Relaxed structures from a DFT study of a regular O atom near the interface of amorphous Al2O3 on amorphous In3GaZn2O8

They can include metastable forms and reference structures, such as a clean host or a free molecule. Learned potentials proposed many of the starting structures, and made any amorphous part.

A reaction's end (Al52Ga10HIn30O158Zn20, charge +1), relaxed in HSE06:
271
Lattice="11 0 0 0 11 0 0 0 26.1985" pbc="T T T"
O 7.54 9.465 0.25
O 0.336 10.053 0.212
In 8.24 3.526 0.415
O 5.526 7.171 0.606
In 2.581 3.744 0.66
Zn 6.943 0.228 0.816
Zn 3.617 0.331 0.789
O 9.247 5.174 1.019
O 5.997 3.194 1.146
Ga 5.736 5.292 1.05
In 3.466 7.458 1.106
In 9.382 9.088 1.088
O 1.316 7.703 1.151
O 3.866 5.215 1.418
In 0.106 6.002 1.43
Zn 0.056 2.426 1.62
O 9.187 2.259 1.719
O 3.27 9.661 1.753
O 3.299 2.035 1.923
Zn 1.334 9.707 1.958
O 1.046 3.985 2.278
O 5.85 0.134 2.429
O 9.45 7.492 2.414
O 0.86 0.796 2.562
O 8.847 10.506 2.572
Zn 8.465 5.732 2.716
In 5.355 2.132 2.779
O 6.528 5.663 2.751
O 3.916 7.251 3.162
Zn 4.108 5.163 3.419
Ga 10.323 0.094 3.484
Ga 2.339 1.535 3.473
Zn 8.868 2.71 3.55
O 0.555 6.504 3.626
O 0.237 9.442 3.632
In 4.247 9.432 3.592
O 7.156 1.959 3.958
O 9.431 4.497 4.018
Ga 10.186 7.738 4.122
In 7.24 10.697 4.15
O 4.717 3.501 4.189
O 6.127 8.925 4.188
O 3.495 0.329 4.289
In 0.634 4.434 4.319
Zn 2.306 7.095 4.293
O 10.035 1.47 4.617
In 6.407 6.897 4.57
O 2.652 5.264 4.835
O 1.755 2.575 4.879
O 8.517 7.135 5.006
O 2.931 8.682 5.238
Zn 1.174 9.481 5.375
In 6.297 2.875 5.625
O 8.778 10.162 5.6
O 6.832 4.99 5.678
O 10.805 8.115 5.904
Zn 4.296 0.508 6.037
O 6.313 0.49 5.985
In 8.935 4.996 6.042
In 3.111 3.871 6.199
O 0.077 4.849 6.295
O 5.188 6.969 6.291
In 9.133 1.04 6.469
Zn 1.145 1.584 6.51
O 4.497 2.386 6.611
O 8.117 2.949 6.738
In 8.823 8.406 6.834
O 1.179 10.649 6.858
Zn 0.345 6.578 7.051
In 3.872 8.247 7.13
Zn 5.846 5.473 7.31
O 10.595 1.931 7.543
O 9.321 6.433 7.636
O 4.286 10.285 7.597
O 2.097 2.838 7.731
O 1.757 7.764 7.865
In 6.405 10.77 7.995
O 4.153 4.718 8.073
O 7.172 8.774 8.054
Ga 0.902 9.472 8.203
O 8.325 0.562 8.375
In 3.972 2.549 8.695
In 7.77 2.768 8.831
O 10.154 9.177 8.813
O 5.932 1.734 8.899
O 6.808 4.808 8.917
In 0.359 3.001 9.09
Zn 8.61 5.59 9.225
O 4.346 8.046 9.252
O 9.43 3.835 9.687
Zn 2.23 7.513 9.802
O 1.776 9.665 9.824
In 3.895 10.122 9.803
O 3.228 1.083 9.976
In 4.809 5.199 10.031
In 6.523 8.202 9.959
In 9.277 0.058 10.118
O 5.986 10.243 10.197
Ga 10.113 8.048 10.333
O 10.825 1.345 10.409
O 1.807 3.732 10.375
O 8.467 7.188 10.405
O 0.487 6.911 10.633
Zn 1.484 0.452 10.673
O 4.595 3.26 10.707
O 7.957 1.637 10.867
Zn 5.953 1.668 10.896
O 3.162 6.302 11.019
O 5.968 6.485 11.159
O 9.806 9.507 11.521
Ga 2.976 2.783 11.573
In 9.256 2.889 11.821
In 1.391 5.292 11.794
O 3.623 9.535 11.988
Zn 7.842 6.304 12.088
In 4.403 7.496 12.222
O 2.096 1.316 12.326
O 10.876 3.902 12.401
O 6.159 8.641 12.511
O 7.981 4.473 12.591
Zn 5.415 10.399 12.611
O 5.275 1.27 12.662
O 2.885 4.13 12.844
Ga 9.864 8.943 13.281
O 10.03 1.358 13.364
O 8.603 7.575 13.447
Ga 0.851 1.431 13.624
In 2.436 9.463 13.67
O 0.567 8.417 13.791
O 0.814 5.679 13.924
O 3.443 7.567 14.008
Al 10.979 4.171 14.111
Ga 5.866 2.02 14.197
O 5.674 3.871 14.237
Al 7.511 4.154 14.255
Zn 3.857 4.48 14.375
In 7.031 8.575 14.367
O 7.674 2.368 14.457
O 6.292 10.472 14.643
O 1.346 10.955 14.614
O 0.98 2.881 14.746
O 9.275 9.831 14.85
Al 0.694 7.053 14.907
O 9.482 4.398 15.01
In 9.122 1.083 15.232
O 7.327 5.621 15.348
O 3.075 9.379 15.737
O 10.13 7.224 15.814
O 5.228 1.57 15.931
Al 9.011 5.834 15.919
O 4.12 5.855 15.916
Al 3.558 7.629 15.855
O 5.913 7.729 15.934
O 1.884 6.836 16.16
Al 6.123 0.062 16.276
O 3.061 3.574 16.265
Al 9.882 8.955 16.27
Al 1.872 10.547 16.303
Al 5.845 5.874 16.385
Al 1.232 2.643 16.501
O 10.408 2.041 16.694
Al 2.386 5.189 16.716
O 7.797 0.415 16.777
O 2.106 1.175 16.893
O 0.336 9.715 16.946
Al 4.572 2.891 16.961
O 0.673 4.303 17.055
O 5.768 4.202 17.222
O 8.402 8.66 17.262
Al 9.792 3.537 17.43
O 5.522 9.836 17.404
O 8.916 5.124 17.526
Al 6.574 8.295 17.551
O 3.841 7.768 17.829
O 8.054 2.867 17.851
O 6.665 6.437 17.964
Al 7.289 4.441 18.122
H 8.757 8.701 18.181
O 2.603 10.284 18.221
Al 7.905 1.211 18.356
Al 4.097 9.416 18.354
O 4.235 2.075 18.468
O 2.55 5.328 18.458
Al 2.584 1.175 18.724
Al 0.848 9.643 18.703
O 1.439 2.579 18.834
Al 2.719 6.982 18.966
Al 1.114 4.379 19.105
O 6.464 0.603 19.179
O 10.212 3.496 19.207
O 1.327 8.016 19.163
O 6.777 8.53 19.312
O 10.136 9.107 19.302
O 9.329 0.891 19.366
O 0.043 5.766 19.452
O 0.766 0.204 19.596
Al 10.897 1.855 19.566
Al 7.197 6.786 19.727
O 7.5 4.777 19.868
Al 10.672 7.444 19.933
Al 5.09 1.572 19.987
Al 9.438 5.056 19.963
O 8.924 6.832 20.008
O 4.506 9.386 20.145
Al 6.356 10.012 20.333
Al 9.488 10.393 20.304
O 3.362 0.91 20.396
O 3.432 6.801 20.556
O 1.833 4.333 20.912
O 5.916 6.401 20.903
O 5.923 2.858 20.985
O 7.966 10.227 21.077
O 0.438 1.918 21.298
Al 4.816 7.791 21.32
O 5.558 0.397 21.397
Al 6.108 4.65 21.362
Al 0.94 0.207 21.515
Al 3.779 10.515 21.49
O 9.825 4.665 21.64
O 0.141 7.449 21.637
O 2.067 9.847 21.56
Al 2.933 5.521 21.66
O 10.399 10.423 21.777
O 6.145 8.829 21.972
Al 1.362 3.121 22.106
O 4.342 4.584 22.221
Al 6.508 1.696 22.333
Al 1.685 8.178 22.414
Al 0.094 5.775 22.543
O 3.602 8.285 22.594
O 8.165 2.314 22.71
Al 7.535 9.603 22.672
O 7.166 4.87 22.849
O 1.869 6.323 22.812
O 2.743 2.431 23.025
Al 8.812 4.13 22.998
O 0.617 4.069 23.344
O 3.962 10.936 23.296
O 1.01 0.43 23.451
Al 4.127 3.409 23.533
O 8.945 8.91 23.486
Al 10.415 9.999 23.468
O 6.998 0.1 23.562
O 5.57 2.401 23.698
O 9.778 5.9 23.766
Al 2.639 0.875 23.902
O 0.716 8.813 23.873
O 4.973 6.445 24.069
Al 4.107 7.908 24.225
Al 8.561 1.551 24.283
Al 6.516 5.772 24.25
Al 5.39 10.808 24.349
Al 9.204 7.386 24.43
O 9.819 0.333 24.581
O 9.336 3.368 24.616
O 7.511 7.126 24.847
O 5.348 9.105 24.815
Al 0.07 3.832 24.98
O 3.994 3.383 25.311
Al 0.525 0.592 25.376
O 2.781 8.04 25.356
O 2.34 0.605 25.571
Al 5.673 2.577 25.6
O 6.575 4.63 25.596
Al 0.983 8.4 25.637
O 7.45 1.798 25.655
O 5.177 0.761 25.833
O 10.223 7.778 25.801
Al 6.505 8.219 25.827
O 0.446 2.313 25.863
O 1.016 4.926 25.983

A reaction's end (Al52Ga10HIn30O158Zn20, charge +1), relaxed in HSE06:
271
Lattice="11 0 0 0 11 0 0 0 26.1985" pbc="T T T"
O 0.337 10.061 0.208
O 7.537 9.469 0.251
In 8.241 3.522 0.413
O 5.527 7.177 0.609
In 2.583 3.744 0.664
Zn 6.932 0.23 0.809
Zn 3.608 0.333 0.778
O 9.249 5.166 1.024
Ga 5.738 5.297 1.049
O 5.998 3.194 1.146
In 3.463 7.46 1.097
O 1.313 7.708 1.143
In 9.381 9.092 1.085
O 3.869 5.215 1.421
In 0.105 6.006 1.426
Zn 0.058 2.414 1.62
O 9.188 2.251 1.717
O 3.271 9.665 1.748
O 3.304 2.03 1.925
Zn 1.334 9.711 1.952
O 1.054 3.968 2.283
O 5.854 0.129 2.434
O 9.456 7.488 2.406
O 0.865 0.788 2.573
O 8.855 10.5 2.58
Zn 8.469 5.725 2.72
In 5.359 2.129 2.778
O 6.531 5.662 2.753
O 3.918 7.255 3.153
Zn 4.114 5.16 3.421
Ga 10.327 0.086 3.497
Ga 2.347 1.529 3.478
Zn 8.876 2.703 3.547
O 0.563 6.493 3.617
O 0.244 9.434 3.631
In 4.259 9.433 3.58
O 7.161 1.955 3.955
O 9.438 4.489 4.021
Ga 10.197 7.73 4.111
In 7.25 10.694 4.149
O 4.723 3.497 4.196
O 6.131 8.926 4.201
O 3.51 0.327 4.295
In 0.643 4.424 4.319
Zn 2.312 7.088 4.283
O 10.04 1.469 4.623
In 6.416 6.893 4.57
O 2.658 5.258 4.839
O 1.769 2.567 4.889
O 8.527 7.129 4.997
O 2.934 8.679 5.228
Zn 1.179 9.476 5.373
In 6.31 2.87 5.623
O 8.801 10.162 5.593
O 6.848 4.98 5.684
O 10.82 8.098 5.896
Zn 4.316 0.502 6.041
O 6.335 0.492 5.993
In 8.946 4.986 6.045
In 3.125 3.861 6.202
O 0.085 4.839 6.297
O 5.179 6.936 6.27
In 9.144 1.034 6.48
Zn 1.159 1.573 6.518
O 4.518 2.379 6.627
O 8.119 2.936 6.756
In 8.848 8.399 6.814
O 1.187 10.637 6.861
Zn 0.356 6.565 7.056
In 3.868 8.228 7.102
Zn 5.846 5.454 7.31
O 10.607 1.929 7.545
O 9.324 6.426 7.636
O 4.315 10.268 7.602
O 2.113 2.827 7.74
O 1.757 7.751 7.868
O 7.167 8.768 7.985
In 6.419 10.77 8.001
O 4.159 4.705 8.083
Ga 0.902 9.456 8.204
O 8.337 0.541 8.394
In 3.99 2.538 8.707
In 7.774 2.753 8.844
O 10.154 9.161 8.811
O 6.802 4.821 8.937
O 5.94 1.699 8.954
In 0.376 2.998 9.092
Zn 8.63 5.567 9.23
O 4.352 7.986 9.189
O 9.442 3.82 9.68
Zn 2.232 7.503 9.817
In 6.516 8.101 9.827
O 1.783 9.653 9.82
In 3.901 10.083 9.79
O 3.251 1.054 9.966
In 4.786 5.235 10.041
In 9.275 0.045 10.153
Ga 10.114 8.033 10.329
O 6.002 10.101 10.266
O 10.834 1.333 10.408
O 1.8 3.745 10.397
O 8.467 7.165 10.402
O 0.49 6.9 10.634
Zn 1.505 0.451 10.666
O 4.59 3.285 10.716
O 7.964 1.652 10.874
Zn 5.968 1.801 10.969
O 3.178 6.319 11.053
O 5.966 6.54 11.179
O 9.758 9.463 11.53
Ga 2.968 2.799 11.58
In 9.292 2.889 11.811
In 1.411 5.318 11.847
O 3.641 9.49 11.948
Zn 7.841 6.349 12.116
O 2.109 1.322 12.32
In 4.431 7.488 12.319
O 10.845 3.987 12.412
Zn 5.503 10.338 12.391
O 7.924 4.472 12.555
O 5.328 1.191 12.662
O 2.898 4.12 12.863
O 6.127 8.609 12.852
O 10.05 1.393 13.333
Ga 9.867 8.884 13.294
Ga 0.862 1.451 13.621
O 8.566 7.534 13.575
O 0.592 8.405 13.724
In 2.454 9.488 13.651
O 0.836 5.679 13.992
O 3.323 7.536 14.009
Al 10.935 4.208 14.133
Al 7.52 4.024 14.199
Ga 5.947 1.782 14.279
O 5.715 3.71 14.269
Zn 3.902 4.337 14.399
O 7.74 2.292 14.465
H 7.024 6.34 14.61
In 7.131 8.823 14.622
O 1.352 10.969 14.597
O 0.927 2.899 14.754
O 9.354 9.886 14.806
O 6.391 10.735 14.767
O 9.369 4.499 14.927
Al 0.776 7.108 14.916
In 9.184 1.041 15.245
O 7.211 5.687 15.295
O 3.064 9.388 15.726
O 10.221 7.261 15.838
Al 3.61 7.641 15.838
O 4.022 5.769 15.89
Al 9.032 5.962 15.883
O 5.64 7.673 15.934
O 5.261 1.603 16.067
O 1.903 6.889 16.217
O 3.001 3.539 16.296
Al 9.771 8.955 16.312
Al 1.838 10.537 16.294
Al 6.186 0.141 16.465
Al 1.207 2.656 16.518
Al 5.653 5.897 16.531
O 8.076 8.479 16.614
O 10.375 2.084 16.7
Al 2.341 5.202 16.692
O 7.905 0.383 16.882
O 2.038 1.161 16.912
O 0.275 9.736 16.938
Al 4.518 2.9 17.015
O 0.617 4.334 17.03
O 5.72 4.225 17.264
Al 9.764 3.58 17.435
O 8.836 5.149 17.425
O 5.497 9.827 17.405
Al 6.549 8.286 17.5
O 8.028 2.898 17.869
O 3.85 7.739 17.859
O 6.622 6.433 17.98
Al 7.263 4.468 18.139
O 2.584 10.266 18.211
Al 4.074 9.399 18.345
Al 7.932 1.253 18.41
O 2.524 5.321 18.445
O 4.164 2.097 18.517
Al 2.515 1.157 18.746
Al 0.825 9.648 18.684
O 1.404 2.612 18.823
Al 2.69 6.976 18.956
O 6.433 0.638 19.138
Al 1.092 4.403 19.107
O 10.177 3.53 19.209
O 1.316 8.023 19.161
O 6.815 8.564 19.254
O 10.149 9.127 19.291
O 9.332 0.927 19.426
O 0.013 5.783 19.443
O 0.793 0.243 19.566
Al 10.882 1.888 19.576
Al 7.203 6.841 19.722
O 7.505 4.791 19.877
Al 10.656 7.47 19.921
Al 5.051 1.583 19.996
Al 9.425 5.076 20.008
O 8.915 6.844 20.047
O 4.508 9.386 20.134
Al 6.351 10.018 20.296
Al 9.47 10.38 20.287
O 3.327 0.902 20.423
O 3.413 6.804 20.552
O 1.811 4.355 20.919
O 5.91 6.419 20.88
O 5.909 2.871 20.983
O 7.948 10.248 21.063
O 0.438 1.932 21.299
Al 4.803 7.797 21.3
O 5.555 0.403 21.378
Al 6.107 4.669 21.352
Al 0.945 0.217 21.488
Al 3.77 10.5 21.489
O 0.14 7.446 21.631
O 2.054 9.841 21.552
O 9.832 4.658 21.663
Al 2.923 5.533 21.663
O 10.399 10.434 21.754
O 6.144 8.827 21.948
Al 1.357 3.133 22.111
O 4.338 4.599 22.221
Al 6.498 1.705 22.322
Al 1.676 8.183 22.402
Al 0.097 5.784 22.553
O 3.604 8.3 22.584
O 8.153 2.324 22.71
Al 7.524 9.611 22.652
O 7.16 4.883 22.846
O 1.871 6.337 22.825
O 2.742 2.443 23.024
Al 8.803 4.134 23.008
O 3.962 10.941 23.29
O 1.007 0.436 23.439
O 0.625 4.08 23.357
Al 10.414 10.01 23.444
Al 4.125 3.421 23.532
O 8.938 8.921 23.467
O 6.993 0.106 23.554
O 5.564 2.406 23.696
O 9.777 5.91 23.772
Al 2.636 0.882 23.888
O 0.708 8.821 23.866
O 4.967 6.452 24.079
Al 4.102 7.917 24.216
Al 8.55 1.546 24.275
Al 6.512 5.781 24.25
Al 5.387 10.815 24.344
Al 9.201 7.403 24.419
O 9.816 0.337 24.569
O 9.334 3.372 24.618
O 7.509 7.136 24.842
O 5.346 9.111 24.809
Al 0.068 3.834 24.986
O 3.995 3.391 25.313
Al 0.523 0.594 25.362
O 2.778 8.053 25.35
O 2.339 0.612 25.559
Al 5.67 2.581 25.597
O 6.576 4.636 25.596
Al 0.978 8.411 25.628
O 7.447 1.798 25.651
O 5.175 0.764 25.831
O 10.217 7.79 25.795
Al 6.501 8.225 25.823
O 0.442 2.312 25.863
O 1.015 4.926 25.992
